W2Ru4IrPt (P1)

W2Ru4IrPt was built from WRu2Ir (Cmcm; itself a constructed crystal) by replacing 50% of the Ir by Pt in an ordered pattern, then rearranging the Pt and Ir atoms into a pattern of space group P1.

We optimised the atoms and lattice with plane-wave r2SCAN in our DFT code. We then ran the hybrid HSE06 (our DFT code) on the result.

Computing times, on virtual CPUs of a shared AMD EPYC server
Method | k-points | One run
r2SCAN (our DFT code) | 4×4×4 | 4.3 min on 4 CPUs
r2SCAN (VASP) | 4×4×4 | not given
HSE06 (our DFT code) | 4×4×4 | 3.1 min on 12 CPUs
HISS (our DFT code) | 4×4×4 | 3.3 min on 12 CPUs
One run is the wall time to compute the 24-atom cell from scratch, at fixed geometry with those k-points, plus any analysis of its bands, orbitals and charges, which differs between methods.

HSE06 tends to make a metal's bands too wide and its moments too large, so a GGA is often nearer to measurement. The density of states is a broadened average over interpolated bands, and can be 20% or more from the value at the Fermi level itself. The k-mesh alone can make changes of about 3% in the density of states, so its trend here is hardly resolved.

Formation energy (eV/atom): r2SCAN gives −0.255
Volume per atom (Å³): r2SCAN gives 14.24
Density of states within 0.4 eV of E_F (states/eV per atom): r2SCAN gives 0.50, HSE06 gives 0.32

It has no band gap in r2SCAN, and the states at the Fermi level are mainly Ru d. It has none in HSE06 or HISS either.

At 0 K, the machine-learned potential PET-MAD-S 1.6 finds no imaginary vibration at the zone centre.

The crystal is triclinic (P1). Its primitive cell in POSCAR format:
W2Ru4IrPt
1.0
2.7558 -4.7224 4.3772
2.7554 4.7219 4.3769
-5.51 0.0002 4.3763
Ru W Pt Ir
12 6 3 3
Direct
0.4136 0.2535 0.0845
0.747 0.5858 0.4166
0.0792 0.9201 0.7496
0.2506 0.4158 0.5825
0.5851 0.7481 0.9163
0.9184 0.0826 0.2508
0.0834 0.2483 0.9169
0.4181 0.5818 0.2501
0.7519 0.9158 0.5833
0.5809 0.4206 0.7498
0.9141 0.7532 0.083
0.2458 0.0865 0.4166
0.757 0.0827 0.9165
0.0843 0.4133 0.2522
0.4182 0.7444 0.5812
0.9086 0.5874 0.748
0.2412 0.9228 0.0857
0.5808 0.2591 0.4164
0.2485 0.5837 0.9166
0.5827 0.9181 0.2497
0.4156 0.0848 0.7504
0.9157 0.2512 0.5836
0.7493 0.4183 0.0831
0.0815 0.7506 0.4167